Relaxed structures from a DFT study of Ca on Ga's site at the intrinsic stacking fault on (111) in GaAs (F-43m)

They can include metastable forms, forms that only their symmetry keeps from distorting, and reference structures, such as a clean host or a free molecule. Many lattices were held, and may come from another functional. Learned potentials proposed many of the starting structures, and made any amorphous part.

A periodic cell with the fault and a point defect at one site (96 As, 1 Ca and 95 Ga atoms, charge -1), relaxed in r2SCAN:
192
Lattice="12.0318 -6.9465 0 0 13.8931 0 0 0 26.2312" pbc="T T T"
As 6.013 -3.472 2.433
As 10.031 -3.476 2.443
As 0.002 0 2.439
As 4.011 0.001 2.439
As 8.02 0.002 2.432
As 2.006 3.472 2.438
As 6.013 3.471 2.444
As 10.03 3.474 2.432
As 0 6.943 2.432
As 4.012 6.943 2.432
As 8.024 6.949 2.432
As 2.006 10.425 2.444
Ga 8.018 -4.628 3.25
Ga 10.023 -1.156 3.249
Ga 8.026 2.319 3.25
Ga 6.021 5.791 3.249
Ga 4.01 9.257 3.25
Ga 2.007 -1.151 3.268
Ga 6.017 -1.158 3.257
Ga 0.006 2.313 3.268
Ga 4.007 2.313 3.268
Ga 2.006 5.789 3.257
Ga 10.028 5.789 3.257
Ga 0.002 9.257 3.25
As 8.013 -4.625 5.698
As 6.014 -1.157 5.709
As 10.016 -1.154 5.697
As 2.006 -1.15 5.72
As 0.006 2.312 5.72
As 4.005 2.312 5.72
As 8.03 2.322 5.698
As 2.005 5.787 5.708
As 6.026 5.793 5.697
As 10.029 5.79 5.709
As 0.001 9.252 5.698
As 4.009 9.251 5.697
Ga 10.016 -5.779 6.516
Ga 8.018 -2.314 6.533
Ga 12.018 -2.31 6.514
Ga 6.028 1.167 6.515
Ga 10.027 1.158 6.526
Ga 4.025 4.637 6.515
Ga 8.025 4.633 6.532
Ga 2.005 8.1 6.532
Ga 6.016 8.105 6.526
Ga 0.003 11.564 6.516
Ga 4.008 11.563 6.515
Ga 2.006 1.158 6.588
As 8.019 -2.315 8.985
As 12.009 -2.302 8.955
As 2.005 1.157 9.045
As 6.038 1.169 8.955
As 10.026 1.158 8.974
As 4.032 4.645 8.955
As 8.022 4.632 8.985
As 12.03 4.606 8.956
As 2.005 8.102 8.985
As 6.015 8.104 8.974
As 10.003 8.116 8.956
As 4.011 11.552 8.955
Ga 10.025 -3.473 9.814
Ga 4.071 -0.034 9.778
Ga 8.027 0.002 9.811
Ga 12.027 0.003 9.81
Ga 2.005 3.543 9.776
Ga 6.017 3.474 9.814
Ga 10.025 3.468 9.811
Ga 8.015 6.949 9.811
Ga 11.971 6.912 9.778
Ga 4.015 6.95 9.811
Ga 2.005 10.419 9.814
Ga 6.016 10.414 9.81
As 4.26 -0.145 12.175
As 2.004 3.768 12.172
As 11.782 6.802 12.176
As 10.043 -3.485 12.282
As 8.081 -0.015 12.276
As 12.014 0.06 12.275
As 9.981 3.43 12.276
As 5.996 3.462 12.282
As 7.96 6.931 12.276
As 4.027 7.008 12.276
As 2.004 10.441 12.282
As 6.058 10.376 12.275
Ca 2.005 1.163 13.019
Ga 8.035 -2.325 13.09
Ga 12.024 -2.241 13.085
Ga 6.082 1.124 13.086
Ga 10.026 1.158 13.113
Ga 8.004 4.622 13.091
Ga 11.968 4.59 13.086
Ga 4.015 4.706 13.085
Ga 2.004 8.122 13.09
Ga 6.016 8.105 13.113
Ga 9.959 8.069 13.085
Ga 4.071 11.536 13.086
As 4.016 -2.307 15.566
As 8.022 -2.316 15.565
As 6.01 1.149 15.566
As 10.026 1.158 15.581
As 0.01 4.631 15.566
As 3.999 4.63 15.566
As 8.02 4.63 15.566
As 12.027 4.64 15.566
As 2.004 8.105 15.565
As 6.016 8.104 15.582
As 10.032 8.095 15.566
As 2.005 1.157 15.777
Ga 6.012 -3.469 16.389
Ga 10.031 -3.476 16.373
Ga 0.001 0 16.448
Ga 4.01 0 16.448
Ga 8.015 0.001 16.388
Ga 2.005 3.472 16.448
Ga 6.011 3.471 16.374
Ga 10.03 3.478 16.389
Ga 0.002 6.941 16.389
Ga 4.008 6.941 16.388
Ga 8.027 6.947 16.389
Ga 2.006 10.425 16.374
As 10.03 -3.476 18.838
As 8.023 -0.006 18.85
As 6.012 3.471 18.838
As 4.007 6.951 18.849
As 2.005 10.424 18.838
As 6.021 -3.473 18.85
As 4.04 -0.017 18.897
As 2.005 3.506 18.896
As 10.02 3.474 18.85
As 8.019 6.94 18.85
As 12.003 6.93 18.897
As 0.003 6.951 18.85
Ga 8.026 -4.635 19.659
Ga 2.006 -1.157 19.668
Ga 6.035 -1.168 19.698
Ga 10.031 -1.161 19.659
Ga 0.001 2.315 19.668
Ga 4.009 2.315 19.668
Ga 8.016 2.312 19.659
Ga 2.005 5.81 19.697
Ga 6.011 5.786 19.659
Ga 10.009 5.778 19.698
Ga -0.001 9.267 19.659
Ga 4.011 9.267 19.659
As 8.024 -4.633 22.12
As 12.03 -4.63 22.127
As 6.028 -1.165 22.148
As 10.029 -1.16 22.12
As 4.013 2.316 22.127
As 8.019 2.314 22.12
As 2.005 5.802 22.147
As 6.013 5.787 22.12
As 10.014 5.781 22.148
As 0 9.265 22.12
As 4.01 9.264 22.12
As 2.006 12.732 22.127
Ga 10.026 -5.79 22.944
Ga 4.012 -2.316 22.944
Ga 2.006 1.158 22.939
Ga 6.017 1.157 22.944
Ga 10.027 1.157 22.935
Ga 0 4.631 22.944
Ga 4.011 4.632 22.944
Ga 6.016 8.104 22.935
Ga 0 11.577 22.944
Ga 8.032 -2.322 22.951
Ga 8.01 4.624 22.951
Ga 2.005 8.116 22.951
As 10.028 -5.789 25.399
As 4.011 -2.315 25.399
As 8.028 -2.32 25.404
As 2.006 1.157 25.395
As 6.016 1.158 25.399
As 10.028 1.157 25.392
As 0.001 4.63 25.398
As 4.012 4.63 25.398
As 8.016 4.627 25.404
As 2.006 8.111 25.404
As 6.016 8.104 25.392
As 0.001 11.578 25.399
Ga 6.017 -3.473 26.213
Ga 10.032 -3.476 26.223
Ga 0.002 0 26.217
Ga 4.011 0.001 26.216
Ga 8.022 0 26.212
Ga 2.007 3.472 26.216
Ga 6.013 3.471 26.224
Ga 10.027 3.473 26.212
Ga 0.001 6.946 26.212
Ga 4.012 6.946 26.212
Ga 8.022 6.947 26.212
Ga 2.006 10.425 26.223

A periodic cell with the fault and a point defect at one site (96 As, 1 Ca and 95 Ga atoms, charge -1), relaxed in r2SCAN:
192
Lattice="12.0318 -6.9465 0 0 13.8931 0 0 0 26.2312" pbc="T T T"
As 5.996 -3.461 2.413
As 10.027 -3.478 2.43
As 0.001 0 2.442
As 4.009 0.003 2.43
As 8.023 0 2.439
As 2.007 3.469 2.43
As 6.039 3.486 2.412
As 10.032 3.475 2.43
As 0.001 6.922 2.412
As 4.012 6.947 2.439
As 8.026 6.949 2.431
As 2.002 10.422 2.43
Ga 7.997 -4.616 3.217
Ga 4.038 2.331 3.216
Ga 0.001 9.233 3.217
Ga 2.007 -1.157 3.268
Ga 6.011 -1.152 3.256
Ga 10.027 -1.166 3.256
Ga 0.002 2.316 3.268
Ga 8.03 2.318 3.256
Ga 2.008 5.781 3.256
Ga 6.023 5.794 3.256
Ga 10.028 5.789 3.268
Ga 4.004 9.265 3.256
As 4.05 2.338 5.649
As 0.001 9.219 5.65
As 7.984 -4.609 5.65
As 1.999 -1.153 5.716
As 6.007 -1.151 5.708
As 10.026 -1.169 5.708
As 0 2.308 5.716
As 8.032 2.32 5.709
As 2.007 5.778 5.708
As 6.026 5.795 5.709
As 10.034 5.793 5.717
As 4.001 9.267 5.708
Ga 9.97 -5.755 6.493
Ga 4.002 -2.31 6.54
Ga 8.01 -2.313 6.524
Ga 10.032 1.146 6.525
Ga 2.064 1.192 6.491
Ga 6.025 1.167 6.524
Ga 0.001 4.62 6.54
Ga 4.023 4.633 6.524
Ga 8.032 4.636 6.54
Ga 2.002 8.093 6.524
Ga 6.009 8.113 6.524
Ga 0.001 11.512 6.492
As 9.815 -5.668 8.889
As 2.221 1.283 8.886
As -0.001 11.333 8.888
As 3.99 -2.304 8.995
As 7.977 -2.28 8.98
As 10.017 1.102 8.98
As 6.07 1.177 8.98
As 0 4.608 8.996
As 8.041 4.642 8.996
As 4.055 4.667 8.98
As 2.015 8.049 8.979
As 5.963 8.124 8.98
Ga 5.996 -3.462 9.802
Ga 9.965 -3.444 9.786
Ca 0.005 0.001 9.829
Ga 4.068 0.038 9.786
Ga 8.022 -0.001 9.805
Ga 10.031 3.405 9.786
Ga 2.067 3.505 9.786
Ga 6.035 3.483 9.802
Ga 0 6.925 9.802
Ga 4.011 6.947 9.805
Ga 7.965 6.984 9.786
Ga 2 10.352 9.786
As 10.022 -3.485 12.271
As 4.001 0.008 12.271
As 8.02 -0.001 12.276
As 2.008 3.461 12.271
As 6.016 3.473 12.277
As 10.037 3.475 12.272
As -0.001 6.945 12.276
As 4.009 6.946 12.276
As 8.028 6.954 12.272
As 1.992 10.422 12.271
As 6.013 10.42 12.277
As 12.03 6.946 12.554
Ga 8.026 -2.319 13.096
Ga 12.03 -2.323 13.09
Ga 6.009 1.152 13.096
Ga 10.023 1.163 13.096
Ga 4.003 4.628 13.096
Ga 8.026 4.633 13.091
Ga 2.005 8.11 13.096
Ga 6.019 8.099 13.096
Ga 4.003 11.58 13.09
Ga 2.013 1.163 13.179
Ga 12.03 4.619 13.179
Ga 10.015 8.109 13.179
As 9.996 -5.772 15.637
As 4.003 -2.312 15.57
As 8.017 -2.314 15.571
As 2.034 1.174 15.637
As 6.018 1.159 15.571
As 10.025 1.153 15.571
As -0.001 4.623 15.57
As 4.014 4.633 15.571
As 8.027 4.634 15.571
As 2.005 8.1 15.571
As 6.012 8.106 15.571
As -0.001 11.543 15.637
Ga 6.01 -3.471 16.386
Ga 10.019 -3.457 16.417
Ga -0.001 0 16.381
Ga 4.027 -0.003 16.417
Ga 8.021 -0.001 16.387
Ga 2.012 3.489 16.417
Ga 6.021 3.476 16.386
Ga 10.015 3.459 16.417
Ga -0.001 6.94 16.386
Ga 4.01 6.946 16.387
Ga 8.003 6.944 16.417
Ga 2.015 10.406 16.417
As 6.017 -3.475 18.846
As 0 -0.001 18.844
As 8.021 0 18.846
As 6.014 3.472 18.846
As 0 6.948 18.846
As 4.011 6.946 18.846
As 10.027 -3.463 18.867
As 4.02 -0.006 18.868
As 2.005 3.484 18.867
As 10.017 3.468 18.868
As 8.012 6.94 18.868
As 2.015 10.415 18.868
Ga 8.021 -4.631 19.668
Ga 2.003 -1.156 19.667
Ga 6.024 -1.163 19.674
Ga 10.027 -1.149 19.674
Ga 0 2.312 19.667
Ga 4.012 2.316 19.668
Ga 8.013 2.311 19.674
Ga 2.005 5.798 19.673
Ga 6.008 5.784 19.674
Ga 10.029 5.79 19.667
Ga 0 9.261 19.668
Ga 4.019 9.257 19.674
As 8.022 -4.632 22.125
As 2.004 -1.157 22.121
As 6.021 -1.16 22.126
As 10.027 -1.153 22.126
As 0.001 2.313 22.121
As 4.011 2.315 22.125
As 8.018 2.313 22.127
As 2.006 5.793 22.126
As 6.012 5.787 22.127
As 10.029 5.79 22.121
As 0.001 9.262 22.125
As 4.015 9.259 22.126
Ga 10.029 -5.789 22.942
Ga 4.01 -2.315 22.932
Ga 8.025 -2.316 22.945
Ga 2.006 1.157 22.942
Ga 6.015 1.155 22.945
Ga 10.027 1.16 22.945
Ga 0.001 4.629 22.932
Ga 4.009 4.63 22.945
Ga 8.024 4.632 22.933
Ga 2.007 8.107 22.944
Ga 6.019 8.102 22.945
Ga 0.001 11.579 22.942
As 10.029 -5.79 25.395
As 4.006 -2.312 25.381
As 8.023 -2.316 25.396
As 2.006 1.157 25.395
As 6.017 1.157 25.396
As 10.027 1.158 25.396
As 0.001 4.624 25.381
As 4.011 4.631 25.396
As 8.029 4.635 25.382
As 2.007 8.105 25.396
As 6.017 8.104 25.397
As 0.001 11.579 25.395
Ga 6.008 -3.467 26.199
Ga 10.03 -3.474 26.213
Ga 0.002 0 26.221
Ga 4.011 -0.001 26.213
Ga 8.023 0 26.217
Ga 2.005 3.473 26.212
Ga 6.027 3.479 26.199
Ga 10.027 3.475 26.213
Ga 0.002 6.936 26.199
Ga 4.012 6.947 26.217
Ga 8.024 6.945 26.213
Ga 2.007 10.422 26.212

A periodic cell with the fault and a point defect at one site (96 As, 1 Ca and 95 Ga atoms, charge -1), relaxed in r2SCAN:
192
Lattice="12.0318 -6.9465 0 0 13.8931 0 0 0 26.2312" pbc="T T T"
As 6.022 -3.477 2.448
As 10.027 -3.474 2.444
As 0 0 2.44
As 4.01 0 2.443
As 8.022 -0.001 2.433
As 2.006 3.472 2.443
As 6.01 3.469 2.448
As 10.028 3.473 2.443
As 4.011 6.946 2.433
As 8.022 6.947 2.443
As 0.001 6.954 2.448
As 2.005 10.42 2.443
Ga 8.026 -4.633 3.268
Ga 2.005 -1.157 3.261
Ga 6.018 -1.158 3.254
Ga 10.026 -1.157 3.254
Ga 0.001 2.314 3.262
Ga 4.007 2.313 3.268
Ga 8.022 2.313 3.254
Ga 2.007 5.79 3.254
Ga 6.015 5.789 3.254
Ga 10.028 5.789 3.262
Ga 0.001 9.267 3.268
Ga 4.011 9.26 3.254
As 8.026 -4.634 5.721
As 2.004 -1.157 5.716
As 6.017 -1.156 5.705
As 10.025 -1.159 5.705
As 0.001 2.313 5.716
As 4.007 2.313 5.72
As 8.023 2.313 5.705
As 2.008 5.788 5.705
As 6.016 5.791 5.705
As 10.028 5.789 5.716
As 0.001 9.267 5.721
As 4.01 9.26 5.705
Ga 10.032 -5.792 6.547
Ga 4.014 -2.317 6.521
Ga 8.019 -2.314 6.527
Ga 2.002 1.155 6.547
Ga 6.019 1.159 6.527
Ga 10.028 1.154 6.527
Ga 0.001 4.634 6.521
Ga 4.015 4.632 6.527
Ga 8.019 4.629 6.521
Ga 2.006 8.101 6.527
Ga 6.014 8.106 6.527
Ga 0.001 11.583 6.547
As 10.031 -5.792 8.999
As 4.017 -2.319 8.968
As 8.016 -2.312 8.974
As 2.001 1.155 8.998
As 6.022 1.16 8.974
As 10.027 1.151 8.975
As 0.001 4.637 8.967
As 4.016 4.634 8.975
As 8.016 4.627 8.967
As 2.006 8.098 8.975
As 6.011 8.107 8.974
As 0 11.582 8.999
Ga 6.017 -3.474 9.81
Ga 10.026 -3.461 9.793
Ga 4.023 -0.005 9.793
Ga 8.022 0 9.807
Ga 2.007 3.486 9.793
Ga 6.016 3.473 9.81
Ga 10.017 3.466 9.793
Ga 0.001 6.947 9.81
Ga 4.011 6.946 9.807
Ga 8.01 6.941 9.793
Ga 2.016 10.412 9.793
Ga 0.001 0 9.865
As 10.027 -3.448 12.245
As 4.033 -0.014 12.246
As 2.005 3.499 12.246
As 10.004 3.46 12.246
As 7.998 6.933 12.245
As 2.028 10.406 12.246
As 6.02 -3.476 12.275
As 0 -0.001 12.337
As 8.021 0 12.268
As 6.012 3.47 12.275
As 4.011 6.946 12.268
As 0 6.951 12.275
Ga 9.965 -5.754 13.07
Ga 4.014 -2.318 13.104
Ga 8.021 -2.311 13.105
Ga 2.066 1.192 13.071
Ga 6.02 1.154 13.105
Ga 10.021 1.154 13.105
Ga 0 4.634 13.104
Ga 4.01 4.636 13.105
Ga 8.017 4.628 13.104
Ga 2.01 8.101 13.105
Ga 6.011 8.101 13.105
Ga 0 11.506 13.071
As 9.767 -5.639 15.466
As 2.263 1.306 15.467
As 0.001 11.281 15.467
As 3.997 -2.307 15.57
As 7.981 -2.272 15.57
As 10.01 1.1 15.57
As 6.074 1.173 15.57
As 0.001 4.614 15.57
As 8.037 4.64 15.57
As 4.053 4.673 15.57
As 2.022 8.047 15.57
As 5.958 8.118 15.57
Ca -0.001 0.001 16.274
Ga 6.003 -3.465 16.38
Ga 9.971 -3.428 16.375
Ga 4.078 0.027 16.375
Ga 8.021 0 16.401
Ga 10.018 3.402 16.375
Ga 2.063 3.517 16.375
Ga 6.031 3.482 16.381
Ga 0.001 6.93 16.381
Ga 4.011 6.946 16.401
Ga 7.955 6.973 16.375
Ga 2.017 10.349 16.375
As 6.013 -3.471 18.843
As 10.033 -3.478 18.843
As 4.004 -0.003 18.843
As 2 3.469 18.843
As 6.02 3.475 18.843
As 10.028 3.481 18.843
As 0 6.942 18.843
As 8.028 6.943 18.843
As 2.005 10.427 18.843
As 8.022 0 18.859
As 4.011 6.947 18.859
As 0 0 19.037
Ga 8.023 -4.632 19.652
Ga 2.001 -1.155 19.718
Ga 6.008 -1.155 19.662
Ga 10.029 -1.167 19.663
Ga 0.001 2.31 19.718
Ga 4.01 2.315 19.652
Ga 8.029 2.321 19.663
Ga 2.005 5.78 19.662
Ga 6.025 5.792 19.663
Ga 10.032 5.792 19.718
Ga 0 9.263 19.652
Ga 4.005 9.268 19.663
As 8.023 -4.632 22.116
As 6.017 -1.162 22.126
As 10.03 -1.155 22.126
As 4.009 2.314 22.117
As 8.017 2.317 22.126
As 2.002 5.792 22.126
As 6.015 5.784 22.126
As 0 9.264 22.116
As 4.015 9.263 22.126
As 2.033 -1.174 22.168
As 0 2.347 22.168
As 9.999 5.773 22.168
Ga 10.027 -5.789 22.943
Ga 8.026 -2.317 22.936
Ga 2.005 1.157 22.943
Ga 6.013 1.155 22.936
Ga 10.027 1.162 22.936
Ga 4.007 4.629 22.936
Ga 2.006 8.108 22.936
Ga 6.02 8.102 22.936
Ga 0 11.578 22.943
Ga 4.028 -2.325 22.972
Ga 8.005 4.621 22.972
Ga 0.001 4.65 22.972
As 10.025 -5.788 25.402
As 4.021 -2.322 25.422
As 8.023 -2.317 25.396
As 2.007 1.158 25.402
As 6.014 1.157 25.396
As 10.027 1.16 25.396
As 0 4.643 25.423
As 4.009 4.629 25.396
As 8.011 4.625 25.423
As 2.005 8.107 25.396
As 6.018 8.103 25.396
As 0 11.575 25.402
Ga 6.026 -3.479 26.226
Ga 10.027 -3.473 26.22
Ga 0 0 26.215
Ga 4.011 0 26.219
Ga 8.022 0 26.209
Ga 2.006 3.473 26.22
Ga 6.007 3.468 26.226
Ga 10.027 3.473 26.22
Ga 4.011 6.946 26.209
Ga 8.021 6.947 26.22
Ga 0 6.958 26.226
Ga 2.006 10.419 26.219

A periodic cell with the fault and a point defect at one site (96 As, 1 Ca and 95 Ga atoms, charge -1), relaxed in r2SCAN:
192
Lattice="12.0318 -6.9465 0 0 13.8931 0 0 0 26.2312" pbc="T T T"
Ga 4.024 -0.007 0.058
Ga 2.004 3.491 0.058
Ga 12.016 6.939 0.058
As 6.021 -3.472 2.44
As 10.027 -3.474 2.434
As 8.023 -0.004 2.441
As 6.013 3.473 2.435
As 10.02 3.474 2.441
As 8.018 6.942 2.442
As 0.003 6.952 2.44
As 4.007 6.952 2.441
As 2.004 10.423 2.434
As 4.047 -0.021 2.502
As 2.004 3.517 2.502
As 11.993 6.926 2.503
Ga 2.005 -1.157 3.262
Ga 6.04 -1.171 3.299
Ga 10.031 -1.158 3.251
Ga -0.001 2.316 3.262
Ga 4.01 2.317 3.262
Ga 8.017 2.312 3.252
Ga 12.03 2.321 3.251
Ga 2.005 5.819 3.298
Ga 6.01 5.788 3.252
Ga 10.001 5.775 3.299
Ga 4.012 9.268 3.251
Ga 8.023 9.259 3.252
As 8.023 -4.632 5.712
As 12.028 -4.629 5.72
As 6.031 -1.166 5.746
As 10.029 -1.159 5.712
As 4.013 2.317 5.72
As 8.018 2.314 5.713
As 2.005 5.806 5.746
As 6.013 5.787 5.713
As 10.011 5.78 5.747
As 0 9.265 5.712
As 4.01 9.265 5.712
As 2.005 12.732 5.72
Ga 10.025 -5.789 6.537
Ga 4.011 -2.316 6.537
Ga 8.034 -2.323 6.547
Ga 2.005 1.158 6.53
Ga 6.017 1.158 6.537
Ga 10.026 1.158 6.525
Ga 0 4.633 6.536
Ga 4.011 4.632 6.537
Ga 8.008 4.624 6.547
Ga 2.005 8.119 6.546
Ga 6.016 8.105 6.525
Ga -0.001 11.577 6.537
As 10.027 -5.788 8.99
As 4.01 -2.317 8.99
As 8.028 -2.32 8.997
As 2.006 1.157 8.984
As 6.016 1.159 8.99
As 10.026 1.157 8.979
As 0 4.63 8.989
As 4.013 4.63 8.99
As 8.015 4.627 8.998
As 2.006 8.111 8.996
As 6.016 8.104 8.979
As 0.001 11.577 8.99
Ga 10.031 -3.475 9.821
Ga 0.002 0 9.81
Ga 4.011 0 9.81
Ga 8.023 0.001 9.807
Ga 12.03 0 9.806
Ga 2.006 3.472 9.81
Ga 6.013 3.471 9.822
Ga 10.028 3.471 9.807
Ga 4.013 6.947 9.807
Ga 8.02 6.948 9.808
Ga 2.006 10.424 9.821
Ga 6.016 10.417 9.806
As 10.027 -3.474 12.282
As 0.003 0 12.274
As 4.011 0 12.274
As 8.023 0.003 12.27
As 12.028 -0.003 12.268
As 2.007 3.471 12.274
As 6.018 3.473 12.283
As 10.031 3.469 12.27
As 4.015 6.944 12.269
As 8.021 6.95 12.27
As 2.006 10.419 12.282
As 6.013 10.416 12.269
Ga 4.013 -2.316 13.103
Ga 8.013 -2.312 13.09
Ga 2.006 1.157 13.108
Ga 6.016 1.154 13.103
Ga 10.027 1.156 13.105
Ga 0.003 4.631 13.102
Ga 4.009 4.631 13.103
Ga 8.031 4.635 13.09
Ga 12.031 4.631 13.103
Ga 2.005 8.093 13.089
Ga 6.016 8.103 13.105
Ga 10.028 8.101 13.103
As 8.003 -2.304 15.546
As 8.044 4.643 15.546
As 2.007 8.08 15.545
As 10.031 -5.786 15.563
As 4.01 -2.316 15.563
As 2.008 1.157 15.57
As 6.016 1.161 15.563
As 10.028 1.157 15.569
As 0 4.628 15.562
As 4.014 4.628 15.563
As 6.018 8.104 15.569
As 0.006 11.577 15.563
Ga 6.012 -3.472 16.391
Ga 10.005 -3.459 16.354
Ga 0.003 -0.001 16.399
Ga 4.013 -0.001 16.399
Ga 8.018 0.005 16.39
Ga 2.007 3.473 16.399
Ga 6.043 3.488 16.353
Ga 10.036 3.475 16.39
Ga 0 6.939 16.39
Ga 4.014 6.939 16.39
Ga 8.029 6.952 16.389
Ga 2.008 10.391 16.354
As 9.99 -3.453 18.787
As 0.008 0.004 18.845
As 4.005 0.004 18.846
As 8.014 0.006 18.841
As 12.03 -0.01 18.841
As 2.006 3.466 18.846
As 6.054 3.495 18.785
As 10.036 3.476 18.841
As 4.013 6.937 18.841
As 8.03 6.952 18.841
As 2.006 10.377 18.785
As 6.007 10.422 18.842
Ga 11.978 -4.599 19.625
Ga 4.067 2.348 19.624
Ga 2.006 12.672 19.624
Ga 8.015 -4.623 19.66
Ga 6.008 -1.153 19.668
Ga 10.017 -1.156 19.659
Ga 8.029 2.324 19.659
Ga 2.006 5.779 19.668
Ga 6.028 5.791 19.659
Ga 10.037 5.794 19.667
Ga 0.005 9.252 19.659
Ga 4.008 9.252 19.659
As 11.828 -4.513 22.022
As 4.221 2.438 22.019
As 2.005 12.496 22.02
As 5.999 -1.147 22.123
As 9.985 -1.123 22.116
As 8.073 2.333 22.117
As 12.022 2.263 22.116
As 2.005 5.769 22.123
As 6.057 5.825 22.117
As 10.043 5.799 22.123
As 4.021 9.209 22.116
As 7.971 9.28 22.117
Ga 9.975 -5.756 22.912
Ga 8.002 -2.305 22.93
Ga 11.977 -2.286 22.912
Ga 6.07 1.191 22.911
Ga 10.027 1.157 22.937
Ga 8.04 4.642 22.93
Ga 4.066 4.663 22.912
Ga 2.005 8.083 22.93
Ga 6.017 8.105 22.938
Ga 0.001 11.515 22.912
Ga 4.009 11.515 22.911
Ca 2.011 1.157 22.979
As 10.033 -5.791 25.387
As 4.007 -2.307 25.386
As 8.017 -2.313 25.392
As 6.007 1.157 25.386
As 10.025 1.158 25.399
As 0.004 4.626 25.386
As 4.005 4.626 25.387
As 8.024 4.633 25.393
As 2.004 8.101 25.392
As 6.015 8.104 25.4
As 0.001 11.586 25.387
As 2.004 1.159 25.708
Ga 6.007 -3.468 26.207
Ga 10.028 -3.474 26.201
Ga 8.012 0.005 26.207
Ga 6.013 3.473 26.202
Ga 10.034 3.479 26.208
Ga -0.001 6.938 26.207
Ga 4.01 6.938 26.208
Ga 8.029 6.952 26.208
Ga 2.005 10.423 26.201
